Relaxed structures: amorphous Sn71In20Ga9 oxide

A learned potential made each cell by melting and quenching, and DFT then relaxed it at 0 K.

A cell of the glass, with its volume free (Ga3In7O65Sn25), relaxed in r2SCAN+rVV10:
100
Lattice="10.7674 0 0 0 10.7674 0 0 0 10.7674" pbc="T T T"
Sn 3.771 9.574 0.144
O 8.481 8.376 0.294
O 9.772 6.079 0.406
O 10.005 10.567 0.493
In 5.515 3.877 0.68
Sn 2.315 6.178 0.739
Sn 6.83 9.355 0.917
O 1.254 4.21 0.959
Ga 8.022 6.512 1.023
O 3.799 7.599 0.972
Sn 0.625 0.982 1.228
Sn 9.996 4.161 1.187
O 2.156 10.211 1.221
O 6.308 7.303 1.267
In 10.289 8.699 1.426
O 5.09 9.9 1.743
O 9.836 2.232 1.787
O 3.897 2.985 1.777
O 0.886 7.228 1.848
O 8.207 4.763 1.899
O 6.557 2.516 2.47
O 5.582 5.087 2.493
O 2.924 5.684 2.615
O 7.638 10.248 2.556
O 1.732 1.685 2.704
Sn 2.125 3.751 2.701
Sn 4.73 6.947 2.827
O 9.022 7.268 2.767
O 0.296 10.114 2.929
In 8.451 1.335 3.203
Sn 2.508 10.324 3.187
O 0.125 4.702 3.304
Sn 4.743 2.411 3.511
Sn 7.113 4.219 3.54
Ga 10.705 6.613 3.477
O 6.267 8.143 3.628
O 3.323 8.462 3.588
O 4.27 0.506 3.769
Sn 5.996 10.102 3.923
O 3.145 3.383 4.329
Ga 7.865 7.431 4.327
O 8.634 3.232 4.44
O 0.76 7.941 4.544
O 7.035 5.768 4.71
O 7.011 0.834 4.763
O 9.73 0.822 4.884
O 5.808 3.324 4.944
O 4.403 6.54 4.9
Sn 10.721 9.872 4.964
O 8.946 8.789 5.104
O 1.957 10.567 5.086
Sn 2.548 7.286 5.203
O 9.602 6.197 5.273
Sn 10.091 4.271 5.389
O 1.674 5.517 5.601
O 0.693 2.935 5.716
O 5.131 9.59 5.682
Sn 2.448 3.741 6.225
O 7.144 7.524 6.342
In 8.479 1.442 6.393
O 3.735 1.873 6.365
Sn 5.721 6.015 6.355
Sn 3.56 10.597 6.477
O 2.814 8.57 6.722
O 4.18 4.607 6.798
Sn 9.236 7.718 6.856
O 10.64 9.54 6.943
Sn 5.368 2.962 6.951
O 9.243 3.471 7.226
O 6.661 4.531 7.383
O 6.832 1.757 7.531
O 0.377 7.156 7.542
In 6.079 8.958 7.609
O 2.142 0.171 7.973
O 1.867 3.175 8.135
O 5.198 7.042 8.065
O 8.167 9.041 8.098
O 4.904 10.591 8.06
Sn 1.405 8.929 8.157
O 9.476 0.902 8.32
O 8.894 6.138 8.302
In 10.7 2.555 8.567
O 4.573 2.719 8.86
Sn 7.941 4.36 8.911
Sn 2.877 1.695 9.13
In 5.996 1.192 9.418
Sn 10.534 6.53 9.38
Sn 9.127 10.081 9.497
O 2.719 8.586 9.583
O 10.664 8.638 9.64
O 1.596 6.021 9.706
O 9.667 3.822 9.917
O 5.58 8.82 10.013
O 6.913 3.027 10.142
Sn 5.282 6.806 10.085
O 1.155 1.697 10.206
O 7.002 5.681 10.239
O 7.403 0.017 10.343
O 4.083 0.741 10.457
O 4.13 5.281 10.627

A cell of the glass, with its volume free (Ga3In7O65Sn25), relaxed in r2SCAN+rVV10:
100
Lattice="10.8337 0 0 0 10.8337 0 0 0 10.8337" pbc="T T T"
O 6.406 1.956 0.174
O 1.77 4.448 0.242
O 9.708 1.016 0.667
O 7.856 9.127 0.769
O 8.772 6.343 1.076
Sn 4.371 8.442 1.074
O 5.313 10.373 1.128
Sn 8.171 2.248 1.264
Sn 1.752 6.073 1.423
Sn 9.58 8.212 1.407
O 4.52 3.987 1.505
O 1.451 1.587 1.588
Sn 2.67 3.072 1.577
O 2.524 9.297 1.767
O 3.613 6.703 1.897
O 0.507 7.403 2.216
O 7.369 3.717 2.324
O 10.435 9.801 2.41
Sn 6.87 9.936 2.376
Sn 10.714 0.906 2.49
O 7.73 0.832 2.573
O 1.913 4.629 2.818
O 5.502 8.447 2.769
Sn 8.12 5.657 2.944
O 6.091 5.667 2.971
O 10.057 5.198 3.103
O 3.833 2.226 3.175
O 9.67 2.45 3.184
O 8.521 7.707 3.192
Sn 5.485 3.638 3.295
Ga 4.476 6.333 3.521
In 1.272 8.97 3.505
O 1.11 0.446 4.13
Sn 0.542 4.592 4.365
O 7.081 9.832 4.428
O 4.257 4.757 4.537
O 3.633 7.577 4.562
O 6.465 2.516 4.673
Sn 2.827 1.488 4.811
O 7.95 4.704 4.838
Sn 8.601 2.7 4.922
O 1.825 3.207 5.002
In 5.289 8.841 4.957
O 10.228 9.147 4.951
Sn 8.427 8.409 5.141
O 4.017 10.754 5.136
O 6.766 7.214 5.311
O 1.767 9.119 5.538
O 1.626 5.768 5.639
O 9.352 0.837 5.707
O 10.199 3.666 5.754
Ga 3.017 4.403 6.04
Sn 0.295 10.565 6.027
O 3.867 2.664 6.276
O 9.32 6.881 6.342
Sn 2.679 7.552 6.383
Sn 7.614 5.792 6.541
Sn 5.781 2.655 6.637
O 5.997 0.586 6.718
O 1.785 0.939 6.668
O 7.813 2.419 6.878
O 4.358 8.713 6.934
O 5.969 4.689 7.02
O 8.055 9.173 7.034
Ga 4.348 10.547 6.987
Sn 7.927 0.265 7.107
O 3.609 5.953 7.309
In 10.623 3.964 7.742
O 1.997 3.784 7.883
O 10.504 10.002 7.896
O 8.581 4.647 8.036
O 1.525 7.62 8.016
In 10.272 7.804 8.013
O 6.71 7.091 8.054
O 3.789 0.658 8.441
Sn 2.124 1.798 8.519
Sn 5.28 5.908 8.611
O 0.098 2.11 8.715
O 5.669 2.537 8.691
O 8.463 0.839 8.962
In 7.733 2.887 9.013
O 10.765 5.663 8.999
In 2.04 5.682 9.117
O 6.25 10.182 9.104
O 8.83 7.608 9.53
Sn 7.042 8.467 9.624
Sn 10.282 0.358 9.651
O 3.962 4.976 9.712
O 1.46 0.268 9.828
O 6.611 4.826 9.893
In 8.819 5.503 10.045
Sn 4.928 0.431 10.18
O 3.698 9.479 10.219
Sn 5.158 3.54 10.494
O 5.526 7.461 10.474
O 3.605 2.12 10.575
O 8.9 3.452 10.638
O 2.008 7.244 10.619
O 10.605 9.205 10.596
Sn 1.776 9.282 10.688

A cell of the glass, with its volume free (Ga3In7O65Sn25), relaxed in r2SCAN+rVV10:
100
Lattice="10.7853 0 0 0 10.7853 0 0 0 10.7853" pbc="T T T"
Sn 10.404 0.626 0.016
O 1.981 7.287 0.046
Sn 10.782 7.73 0.033
O 0.517 9.66 0.117
Sn 2.392 3.383 0.165
Sn 5.667 2.018 0.276
O 6.438 0.079 0.478
O 3.08 9.817 0.49
O 1.459 1.544 0.676
O 6.793 7.216 0.676
O 5.807 4.162 0.891
O 0.742 4.29 0.98
O 8.897 4.584 1.223
Sn 3.446 8.044 1.332
O 4.249 1.316 1.55
Sn 2.465 0.298 1.848
O 9.509 0.509 1.84
O 6.999 2.217 1.849
O 4.553 6.363 1.831
O 10.246 7.408 1.88
O 7.777 9.203 1.983
O 3.226 3.588 2.103
Sn 7.487 0.374 2.398
Sn 7.267 4.168 2.384
Sn 6.463 7.694 2.618
O 4.85 8.907 2.61
In 10.43 4.423 2.794
O 2.267 7.271 2.821
O 1.096 9.999 2.889
In 3.276 5.392 3.201
Sn 4.469 2.246 3.305
O 0.34 2.349 3.267
O 7.16 5.984 3.331
Sn 0.446 7.851 3.515
Sn 10.421 0.401 3.712
O 5.836 0.669 3.675
O 2.85 1.012 3.753
O 5.769 3.659 3.816
O 8.655 3.817 3.862
O 8.52 0.828 4.171
O 1.496 4.748 4.177
O 10.18 6.101 4.188
O 6.743 8.478 4.488
O 10.257 9.194 4.728
Sn 1.578 2.798 4.773
O 3.561 3.175 4.898
O 3.412 9.222 4.921
Sn 5.317 9.906 4.862
O 4.392 5.863 4.974
In 8.338 5.523 5.111
O 0.698 0.961 5.407
O 1.379 7.403 5.374
Ga 5.09 4.227 5.569
Sn 2.5 0.054 5.728
In 7.718 1.678 5.904
Ga 0.759 5.513 5.858
O 4.407 0.662 6.025
In 3.405 7.317 6.087
O 6.916 10.486 6.081
O 0.384 3.583 6.233
O 7.104 3.908 6.165
Sn 7.33 8.611 6.55
O 7.504 6.617 6.689
Sn 0.073 8.413 6.669
O 5.248 8.475 6.664
O 10.183 6.41 6.776
O 1.556 9.717 7.014
O 2.385 1.769 7.106
O 2.19 5.603 7.125
O 9.211 1.797 7.443
O 4.8 3.653 7.361
O 9.088 8.83 7.421
O 6.513 1.68 7.744
Sn 4.346 1.684 7.832
Sn 0.456 2.231 7.775
Sn 6.73 3.974 8.205
O 3.218 7.732 8.16
In 8.865 6.61 8.399
Sn 4.819 8.781 8.649
O 8.674 4.549 8.738
O 0.706 8.035 8.676
O 3.883 10.55 8.651
O 6.76 8.927 8.786
O 0.594 0.649 8.972
Ga 8.151 1.418 8.989
O 6.126 5.709 8.958
Sn 2.007 6.256 9.01
In 1.887 9.795 9.18
O 1.032 3.513 9.261
O 10.756 5.942 9.702
O 4.049 2.34 9.824
O 7.04 2.745 9.831
O 8.689 10.654 9.885
O 3.32 5.062 10.128
O 8.936 7.828 10.083
O 9.533 2.281 10.157
Sn 9.998 4.191 10.35
O 4.582 7.798 10.386
Sn 5.291 5.878 10.735
Sn 7.512 9.115 10.667

A cell of the glass, with its volume free (Ga3In7O65Sn25), relaxed in r2SCAN+rVV10:
100
Lattice="10.7937 0 0 0 10.7937 0 0 0 10.7937" pbc="T T T"
O 4.895 4.73 0.146
O 0.189 7.295 0.165
O 0.394 10.674 0.302
Sn 9.089 0.384 0.446
O 2.431 9.084 0.367
O 0.546 4.824 0.513
O 3.43 1.02 0.595
O 9.785 2.268 0.939
Ga 3.925 8.072 0.978
O 2.765 6.431 1.086
O 7.219 0.889 1.197
O 5.076 9.615 1.156
Sn 7.009 3.036 1.528
Sn 2.061 10.623 1.528
O 3.26 3.539 1.88
O 8.986 5.692 1.938
Sn 0.082 6.236 1.912
Sn 7.185 6.793 1.958
Sn 4.268 5.261 2.098
O 5.077 7.114 2.155
O 7.753 8.793 2.212
O 6.35 4.865 2.267
O 9.532 0.125 2.458
In 6.353 10.321 2.735
Sn 10.229 2.099 2.831
O 10.665 8.169 2.834
O 1.444 1.136 2.907
O 5.67 2.426 2.859
O 8.251 2.95 3.149
O 0.055 4.086 3.109
O 2.583 9.234 3.212
Ga 9.241 9.275 3.215
O 4.451 0.22 3.424
In 3.658 2.147 3.421
O 1.314 6.304 3.573
O 7.746 6.575 3.887
In 8.903 4.823 4.117
O 3.599 5.124 4.141
Sn 1.268 8.199 4.341
O 5.825 8.738 4.323
O 7.163 0.465 4.618
Sn 6.65 2.351 4.617
Sn 1.458 4.533 4.552
O 10.155 1.831 4.732
O 2.2 2.729 4.778
Sn 4.057 9.625 4.781
O 8.811 8.953 4.982
O 0.458 9.942 5.122
Sn 1.096 1.065 5.218
O 4.806 2.277 5.439
Sn 7.203 7.718 5.403
O 7.528 3.85 5.501
O 3.089 7.918 5.502
O 10.525 4.853 5.594
O 2.836 0.22 5.826
O 5.902 6.134 5.839
Sn 3.908 6.055 5.935
O 0.361 7.657 6.102
O 8.521 6.281 6.294
O 2.26 4.915 6.469
O 5.059 10.059 6.537
Sn 10.001 9.302 6.704
In 7.151 10.704 6.698
O 9.194 0.333 6.958
O 0.776 1.984 6.971
Sn 4.248 1.11 7.096
Sn 7.184 5.019 7.101
Sn 10.33 6.176 7.123
O 7.651 8.771 7.151
O 6.277 1.568 7.556
O 4.136 6.6 7.832
Sn 1.688 3.508 7.979
O 8.545 3.893 8.177
Ga 10.363 1.186 8.252
O 3.36 2.416 8.282
O 9.749 7.824 8.333
In 3.636 8.575 8.343
O 0.382 10.193 8.261
O 5.822 4.224 8.361
O 6.921 6.637 8.36
O 0.337 5.147 8.591
O 3.848 10.58 8.805
O 1.756 7.743 8.895
Sn 7.121 2.652 9.03
O 0.467 2.526 9.326
Sn 7.749 8.284 9.268
O 6.569 9.925 9.335
O 8.761 1.37 9.428
O 2.718 4.541 9.437
Sn 5.424 5.976 9.508
Sn 0.413 8.997 9.91
O 4.528 7.691 10.04
Sn 1.675 6.086 10.13
In 9.868 3.791 10.209
O 5.605 2.022 10.282
O 9.136 9.359 10.325
Sn 5.111 0.037 10.399
In 3.646 2.987 10.559
O 7.756 3.765 10.654
O 7.096 6.981 10.761

A cell of the glass, with its volume free (Ga3In7O65Sn25), relaxed in r2SCAN+rVV10:
100
Lattice="10.87 0 0 0 10.87 0 0 0 10.87" pbc="T T T"
O 2.915 1.526 0.003
O 6.292 1.554 0.035
In 7.508 3.155 0.148
O 10.261 0.883 0.161
Sn 4.188 8.436 0.168
O 9.943 7.963 0.525
O 9.66 5.192 0.592
O 7.38 6.539 0.794
Ga 5.648 5.403 0.883
O 2.865 9.89 0.854
O 3.935 4.423 0.979
O 2.643 7.188 1.148
O 8.293 10.372 1.257
Sn 6.284 10.763 1.253
O 5.807 8.79 1.422
Sn 10.548 3.731 1.687
O 6.675 4.049 1.807
O 0.589 10.373 1.818
Sn 9.057 6.729 1.915
O 8.791 2.429 1.958
Sn 9.813 0.619 2.253
Sn 3.088 5.494 2.418
O 4.969 6.283 2.404
O 1.151 4.855 2.466
O 5.518 0.958 2.644
O 0.414 2.112 2.699
Sn 2.272 9.829 2.744
O 9.302 4.841 3.101
O 10.56 7.239 3.125
Sn 5.896 7.87 3.203
O 3.993 8.856 3.32
Sn 7.68 3.66 3.451
O 7.873 7.483 3.45
O 2.731 0.647 3.744
O 3.263 3.642 3.792
O 6.525 9.647 3.997
O 9.546 10.46 3.971
Sn 0.439 5.802 4.211
O 2.486 6.285 4.165
Sn 1.696 2.363 4.321
O 1.59 8.84 4.32
In 4.823 0.065 4.372
O 6.168 4.586 4.504
O 8.35 2.59 4.949
O 0.36 3.876 4.966
O 5.274 7.101 5.002
Sn 8.196 9.194 4.965
Sn 3.348 7.9 5.057
O 5.559 1.774 5.309
Sn 4.529 3.501 5.396
In 0.342 10.032 5.425
O 0.571 1.245 5.675
O 4.01 9.7 5.845
O 8.689 5.194 6.027
Sn 6.714 5.913 5.991
O 2.886 2.339 6.081
O 0.466 6.466 6.089
O 9.759 8.899 6.228
Ga 9.814 3.637 6.264
O 7.625 7.691 6.29
O 7.562 10.672 6.32
Sn 7.18 1.895 6.544
O 3.824 4.903 6.614
O 2.916 7.464 6.93
O 6.154 3.705 6.974
In 9.552 6.954 7.034
O 1.591 10.001 7.118
Sn 1.885 1.097 7.286
O 9.05 2.233 7.302
In 1.88 5.682 7.482
O 0.139 4.162 7.728
Sn 3.465 9.22 7.766
O 6.068 6.224 7.881
O 5.411 8.887 8.144
Sn 7.002 9.998 8.143
O 6.233 1.019 8.189
O 3.392 0.311 8.42
Sn 4.893 4.671 8.404
O 8.774 6.033 8.782
O 0.754 1.417 8.893
O 8.715 0.043 9.033
Ga 9.743 1.612 8.969
O 4.152 2.902 8.982
O 0.534 6.447 9.074
O 3.074 5.243 9.157
O 7.857 8.611 9.423
Sn 10.268 4.814 9.518
O 2.896 8.432 9.521
Sn 4.74 1.151 9.643
Sn 7.077 6.729 9.631
O 9.097 3.149 9.78
O 0.447 9.578 9.882
O 6.306 4.63 10.018
In 2.707 3.59 10.417
O 5.181 6.827 10.405
O 5.238 10.215 10.409
Sn 9.359 9.658 10.482
In 1.153 7.69 10.591
Sn 1.361 0.288 10.744
O 0.696 3.669 10.769
